Relaxed structures from a DFT study of Ta2H (C222)

They can include metastable forms and reference structures, such as a clean host or a free molecule. Learned potentials proposed many of the starting structures, and made any amorphous part.

A crystal (1 H and 2 Ta atoms), relaxed in rev-vdW-DF2:
3
Lattice="1.7054 -2.3749 0 1.7054 2.3749 0 0 0 4.776" pbc="T T T"
H 0 0 0
Ta 0.853 1.187 1.266
Ta 0.853 -1.187 3.51
